Relaxed structures: C2/m TaSb2(20-1) on P6/mmm ThNi2(0001)

4 cells of TaSb2(20-1) on 7 of ThNi2(0001), with [010] along [1-100]; the film is strained by −1.7% and −4.1% in the plane and +2.1% along its normal. The learned potential PET-MAD placed the film on the substrate, for up to three pairs of terminations. DFT then relaxed up to 6 Å on each side of the interface, with the rest of the substrate held and the rest of the film rigid, and the same atoms of each slab alone.

The interface (56 Ni, 48 Sb, 24 Ta and 28 Th atoms), relaxed in r2SCAN+rVV10:
156
Lattice="0 7.0421 0 -14.2301 -3.521 0 0 0 40.96" pbc="T T F"
Th -12.191 -0.003 6.605
Th -8.126 -0.003 6.605
Th -4.06 -0.003 6.605
Th -14.224 3.518 6.605
Th -10.159 3.518 6.605
Th -6.093 3.518 6.605
Th -2.027 3.518 6.605
Ni -12.188 -2.35 8.145
Ni -14.221 1.171 8.145
Ni -10.155 1.171 8.145
Ni -6.09 1.171 8.145
Ni -2.024 1.171 8.145
Ni -8.123 4.692 8.145
Ni -4.057 4.692 8.145
Ni -14.222 -1.177 8.155
Ni -10.156 -1.177 8.155
Ni -6.09 -1.177 8.155
Ni -12.189 2.344 8.155
Ni -8.123 2.344 8.155
Ni -4.057 2.344 8.155
Ni -2.025 5.865 8.155
Th -12.205 -0.003 10.17
Th -8.139 -0.003 10.17
Th -4.073 -0.003 10.17
Th -10.172 3.518 10.17
Th -6.106 3.518 10.17
Th -2.04 3.518 10.17
Th -0.007 7.039 10.17
Ni -12.197 -2.347 11.974
Ni -10.164 -1.174 11.974
Ni -6.099 -1.174 11.974
Ni -10.164 1.174 11.974
Ni -6.099 1.174 11.974
Ni -2.033 1.174 11.974
Ni -12.197 2.347 11.974
Ni -8.132 2.347 11.974
Ni -4.066 2.347 11.974
Ni 0 2.347 11.974
Ni -8.132 4.695 11.974
Ni -4.066 4.695 11.974
Ni 0 4.695 11.974
Ni -2.033 5.868 11.974
Th -12.197 0 13.853
Th -8.132 0 13.853
Th -4.066 0 13.853
Th 0 0 13.853
Th -10.164 3.521 13.853
Th -6.099 3.521 13.853
Th -2.033 3.521 13.853
Ni -14.116 -1.221 15.493
Ni -10.047 1.208 15.469
Ni -12.208 2.459 15.48
Ni -0.117 4.709 15.5
Ni -10.265 -1.208 15.55
Ni -6.017 1.112 15.634
Ni -8.018 2.436 15.625
Ni -4.16 4.649 15.643
Ni -6.276 -1.281 15.697
Ni -3.907 2.253 15.662
Ni -2.144 5.95 15.665
Ni -1.79 1.199 16.302
Ni -8.385 4.693 16.31
Ni -12.208 -2.361 16.461
Th -12.161 0.244 17.185
Th -8.061 0.095 17.538
Th -4.107 -0.049 17.613
Th -6.078 3.431 17.635
Th -2.158 3.585 17.554
Th -14.131 2.997 17.774
Th -10.289 3.025 17.777
Ni -14.163 -1.447 17.9
Ni -10.24 -1.468 17.997
Ni -8.336 4.493 18.946
Ni -1.816 1.081 18.963
Ni -12.258 -2.119 19.317
Ni -6.27 -1.194 19.314
Ni -5.947 1.249 19.3
Ni -4.278 4.754 19.321
Ni -13.364 0.294 19.439
Ni -3.906 2.295 19.446
Ni -2.044 5.63 19.384
Ni -10.752 0.446 19.455
Ni -8.347 2.001 19.533
Ni -12.254 2.425 19.718
Sb -10.143 -1.575 20.812
Sb -0.104 1.965 20.841
Sb -3.078 0.314 21.025
Sb -7.118 3.8 20.994
Sb -0.146 5.568 21.032
Sb -7.287 0.259 21.114
Sb -10.166 2.093 21.209
Sb -2.939 3.81 21.168
Ta -12.25 0.245 21.845
Ta -5.15 2.033 21.902
Ta -12.255 3.848 21.917
Ta -5.116 5.563 21.896
Ta -7.964 -1.505 23.129
Ta -0.833 0.309 23.107
Ta -0.817 3.766 23.114
Ta -7.961 2.062 23.172
Sb -10.058 0.249 23.662
Sb -2.94 2.023 23.691
Sb -10.066 3.841 23.71
Sb -2.908 5.572 23.701
Sb -13.028 -1.475 24.077
Sb -5.911 0.273 24.087
Sb -13.025 2.03 24.07
Sb -5.889 3.811 24.081
Sb -7.796 -1.475 26.077
Sb -0.681 0.286 26.077
Sb -7.796 2.046 26.077
Sb -0.681 3.807 26.077
Sb -10.785 0.265 26.399
Sb -3.67 2.026 26.399
Sb -10.785 3.787 26.399
Sb -3.67 5.547 26.399
Ta -12.873 -1.487 27.056
Ta -5.758 0.273 27.056
Ta -12.873 2.034 27.056
Ta -5.758 3.794 27.056
Ta -8.592 0.284 28.243
Ta -1.477 2.045 28.243
Ta -8.592 3.805 28.243
Ta -1.477 5.566 28.243
Sb -10.677 -1.478 28.899
Sb -3.562 0.283 28.899
Sb -10.677 2.043 28.899
Sb -3.562 3.804 28.899
Sb -13.67 -3.249 29.225
Sb -6.554 -1.488 29.225
Sb -13.67 0.272 29.225
Sb -6.554 2.033 29.225
Sb -8.442 0.279 31.16
Sb -1.327 2.039 31.16
Sb -8.442 3.8 31.16
Sb -1.327 5.561 31.16
Sb -11.44 -1.484 31.6
Sb -4.325 0.276 31.6
Sb -11.44 2.037 31.6
Sb -4.325 3.797 31.6
Ta -13.527 -3.245 32.166
Ta -6.412 -1.484 32.166
Ta -13.527 0.276 32.166
Ta -6.412 2.037 32.166
Ta -9.182 -1.481 33.257
Ta -2.067 0.279 33.257
Ta -9.182 2.04 33.257
Ta -2.067 3.8 33.257
Sb -11.297 0.271 34.169
Sb -4.182 2.032 34.169
Sb -11.297 3.792 34.169
Sb -4.182 5.553 34.169
Sb -7.24 0.281 34.432
Sb -0.125 2.042 34.432
Sb -7.24 3.802 34.432
Sb -0.125 5.563 34.432

The strained slab of C2/m TaSb2(20-1) alone (48 Sb and 24 Ta atoms), relaxed in r2SCAN+rVV10:
72
Lattice="0 7.0421 0 -14.2301 -3.521 0 0 0 26.88" pbc="T T F"
Sb -7.207 0.288 6.706
Sb -0.092 2.048 6.706
Sb -7.207 3.809 6.706
Sb -0.092 5.569 6.706
Sb -10.217 -1.478 6.811
Sb -3.102 0.283 6.811
Sb -10.217 2.043 6.811
Sb -3.102 3.804 6.811
Ta -12.329 0.288 7.782
Ta -5.214 2.049 7.782
Ta -12.329 3.809 7.782
Ta -5.214 5.57 7.782
Ta -7.943 -1.474 8.896
Ta -0.828 0.286 8.896
Ta -7.943 2.047 8.896
Ta -0.828 3.808 8.896
Sb -10.065 0.286 9.432
Sb -2.95 2.047 9.432
Sb -10.065 3.807 9.432
Sb -2.95 5.568 9.432
Sb -13.041 -1.473 9.909
Sb -5.926 0.288 9.909
Sb -13.041 2.048 9.909
Sb -5.926 3.809 9.909
Sb -7.809 -1.463 11.87
Sb -0.694 0.297 11.87
Sb -7.809 2.058 11.87
Sb -0.694 3.818 11.87
Sb -10.799 0.277 12.192
Sb -3.684 2.037 12.192
Sb -10.799 3.798 12.192
Sb -3.684 5.558 12.192
Ta -12.886 -1.476 12.849
Ta -5.771 0.285 12.849
Ta -12.886 2.045 12.849
Ta -5.771 3.806 12.849
Ta -8.606 0.296 14.036
Ta -1.49 2.056 14.036
Ta -8.606 3.817 14.036
Ta -1.49 5.577 14.036
Sb -10.69 -1.467 14.691
Sb -3.575 0.294 14.691
Sb -10.69 2.054 14.691
Sb -3.575 3.815 14.691
Sb -13.683 -3.237 15.018
Sb -6.568 -1.477 15.018
Sb -13.683 0.284 15.018
Sb -6.568 2.044 15.018
Sb -8.455 0.29 16.953
Sb -1.34 2.051 16.953
Sb -8.455 3.811 16.953
Sb -1.34 5.572 16.953
Sb -11.454 -1.473 17.392
Sb -4.338 0.288 17.392
Sb -11.454 2.048 17.392
Sb -4.338 3.809 17.392
Ta -13.54 -3.233 17.959
Ta -6.425 -1.473 17.959
Ta -13.54 0.288 17.959
Ta -6.425 2.048 17.959
Ta -9.195 -1.47 19.049
Ta -2.08 0.29 19.049
Ta -9.195 2.051 19.049
Ta -2.08 3.812 19.049
Sb -11.31 0.283 19.962
Sb -4.195 2.043 19.962
Sb -11.31 3.804 19.962
Sb -4.195 5.564 19.962
Sb -7.253 0.292 20.225
Sb -0.138 2.053 20.225
Sb -7.253 3.813 20.225
Sb -0.138 5.574 20.225

The interface (56 Ni, 48 Sb, 24 Ta and 28 Th atoms), relaxed in r2SCAN+rVV10:
156
Lattice="0 7.0421 0 -14.2301 -3.521 0 0 0 43.2" pbc="T T F"
Ni -12.192 -2.355 7.192
Ni -14.225 -1.181 7.191
Ni -10.159 -1.181 7.191
Ni -6.093 -1.181 7.191
Ni -14.225 1.166 7.192
Ni -10.159 1.166 7.192
Ni -6.093 1.166 7.192
Ni -2.028 1.166 7.192
Ni -12.192 2.34 7.191
Ni -8.126 2.34 7.191
Ni -4.06 2.34 7.191
Ni -8.126 4.687 7.192
Ni -4.061 4.687 7.192
Ni -2.027 5.862 7.191
Th -12.19 -0.002 8.883
Th -8.124 -0.002 8.883
Th -4.058 -0.002 8.883
Th -14.223 3.519 8.883
Th -10.157 3.519 8.883
Th -6.091 3.519 8.883
Th -2.025 3.519 8.883
Ni -12.194 -2.351 10.851
Ni -14.227 -1.178 10.851
Ni -10.161 -1.178 10.851
Ni -6.095 -1.178 10.851
Ni -14.226 1.17 10.851
Ni -10.161 1.17 10.851
Ni -6.095 1.17 10.851
Ni -2.029 1.17 10.851
Ni -12.194 2.343 10.851
Ni -8.128 2.343 10.851
Ni -4.062 2.343 10.851
Ni -8.128 4.691 10.851
Ni -4.062 4.691 10.851
Ni -2.03 5.864 10.851
Th -12.197 0 12.659
Th -8.132 0 12.659
Th -4.066 0 12.659
Th 0 0 12.659
Th -10.164 3.521 12.659
Th -6.099 3.521 12.659
Th -2.033 3.521 12.659
Ni -12.197 -2.347 14.539
Ni -10.164 -1.174 14.539
Ni -6.099 -1.174 14.539
Ni -10.164 1.174 14.539
Ni -6.099 1.174 14.539
Ni -2.033 1.174 14.539
Ni -12.197 2.347 14.539
Ni -8.132 2.347 14.539
Ni -4.066 2.347 14.539
Ni 0 2.347 14.539
Ni -8.132 4.695 14.539
Ni -4.066 4.695 14.539
Ni 0 4.695 14.539
Ni -2.033 5.868 14.539
Th -8.128 -0.107 16.442
Th -12.193 -0.006 16.367
Th -4.057 0.04 16.359
Th -0.002 0.107 16.408
Th -10.151 3.446 16.382
Th -6.118 3.489 16.381
Th -2.028 3.64 16.404
Ni -6.059 1.032 18.236
Ni -4.145 2.488 18.238
Ni -12.247 -2.331 18.344
Ni -14.148 -0.892 18.296
Ni -10.198 0.923 18.272
Ni -12.122 2.35 18.294
Ni -0.03 4.991 18.342
Ni -2.094 6.172 18.318
Ni -10.067 -1.394 18.362
Ni -6.205 -1.294 18.392
Ni -2.027 1.503 18.353
Ni -8.155 2.042 18.441
Ni -8.11 4.396 18.399
Ni -4.029 4.827 18.368
Th -4.177 0.199 19.944
Th -12.086 0.011 19.984
Th -10.203 3.249 19.984
Th -6.073 3.332 20.022
Th -1.899 3.862 20.048
Th -0.122 0.343 20.051
Th -8.102 -0.292 20.286
Sb -13.542 -0.713 22.62
Sb -10.174 1.155 22.607
Sb -10.192 -2.223 22.662
Sb -3.005 -0.717 22.655
Sb -6.245 1.174 22.652
Sb -3.227 2.854 22.682
Sb -13.237 2.816 22.782
Sb -6.236 4.808 22.775
Ta -1.155 1.105 23.713
Ta -8.239 2.955 23.66
Ta -1.123 4.623 23.703
Ta -8.236 -0.549 23.784
Ta -11.06 -0.589 24.777
Ta -3.951 1.121 24.77
Ta -11.047 2.931 24.767
Ta -3.956 4.675 24.812
Sb -13.133 -2.368 25.378
Sb -6.008 -0.596 25.427
Sb -13.127 1.142 25.393
Sb -6.025 2.914 25.376
Sb -9.035 1.193 25.819
Sb -1.931 2.891 25.809
Sb -9.032 4.688 25.819
Sb -1.909 6.412 25.823
Sb -10.902 -0.601 27.777
Sb -3.786 1.16 27.777
Sb -10.902 2.92 27.777
Sb -3.786 4.681 27.777
Sb -13.89 -2.382 28.099
Sb -6.775 -0.621 28.099
Sb -13.89 1.139 28.099
Sb -6.775 2.9 28.099
Ta -8.863 1.147 28.756
Ta -1.748 2.908 28.756
Ta -8.863 4.668 28.756
Ta -1.748 6.429 28.756
Ta -11.698 -2.363 29.943
Ta -4.582 -0.602 29.943
Ta -11.698 1.158 29.943
Ta -4.582 2.919 29.943
Sb -13.782 -0.604 30.598
Sb -6.667 1.157 30.598
Sb -13.782 2.917 30.598
Sb -6.667 4.678 30.598
Sb -9.66 -0.614 30.925
Sb -2.545 1.146 30.925
Sb -9.66 2.907 30.925
Sb -2.545 4.667 30.925
Sb -11.547 -2.368 32.86
Sb -4.432 -0.608 32.86
Sb -11.547 1.153 32.86
Sb -4.432 2.913 32.86
Sb -7.43 1.15 33.299
Sb -0.315 2.911 33.299
Sb -7.43 4.671 33.299
Sb -0.315 6.432 33.299
Ta -9.517 -0.61 33.866
Ta -2.402 1.15 33.866
Ta -9.517 2.911 33.866
Ta -2.402 4.671 33.866
Ta -12.287 -0.607 34.956
Ta -5.172 1.153 34.956
Ta -12.287 2.914 34.956
Ta -5.172 4.674 34.956
Sb -7.287 -0.615 35.869
Sb -0.172 1.145 35.869
Sb -7.287 2.906 35.869
Sb -0.172 4.666 35.869
Sb -10.345 -2.366 36.132
Sb -3.23 -0.606 36.132
Sb -10.345 1.155 36.132
Sb -3.23 2.916 36.132
